Relaxed crystal structures

K2S (Fm-3m), relaxed in HSE06:
{"group": "Fm-3m", "cell": {"a": 7.415}, "sites": [["K", "8c", 0.25, 0.25, 0.25], ["S", "4a", 0, 0, 0]]}

K3NbS4 (I-43m), relaxed in HSE06:
{"group": "I-43m", "cell": {"a": 7.809}, "sites": [["K", "6b", 0, 0.5, 0.5], ["Nb", "2a", 0, 0, 0], ["S", "8c", 0.1685, 0.1685, 0.1685]]}

K3NbSe4 (I-43m), relaxed in HSE06:
{"group": "I-43m", "cell": {"a": 8.09}, "sites": [["K", "6b", 0, 0.5, 0.5], ["Nb", "2a", 0, 0, 0], ["Se", "8c", 0.1717, 0.1717, 0.1717]]}

KAu3S2 (P-3m1), relaxed in HSE06:
{"group": "P-3m1", "cell": {"a": 6.238, "c": 5.261}, "sites": [["K", "1b", 0, 0, 0.5], ["Au", "3e", 0.5, 0, 0], ["S", "2d", "1/3", "2/3", 0.2803]]}

KCu3S2 (P-3m1), relaxed in HSE06:
{"group": "P-3m1", "cell": {"a": 5.332, "c": 6.085}, "sites": [["K", "1b", 0, 0, 0.5], ["Cu", "3e", 0.5, 0, 0], ["S", "2d", "1/3", "2/3", 0.2523]]}

KCu3S2 (P-6m2), relaxed in HSE06:
{"group": "P-6m2", "cell": {"a": 3.98, "c": 8.745}, "sites": [["K", "1f", "2/3", "1/3", 0.5], ["Cu", "1a", 0, 0, 0], ["Cu", "2h", "1/3", "2/3", 0.2043], ["S", "2g", 0, 0, 0.2459]]}

KAg3S2 (P-3m1), relaxed in HSE06:
{"group": "P-3m1", "cell": {"a": 5.898, "c": 5.928}, "sites": [["K", "1b", 0, 0, 0.5], ["Ag", "3e", 0.5, 0, 0], ["S", "2d", "1/3", "2/3", 0.2819]]}
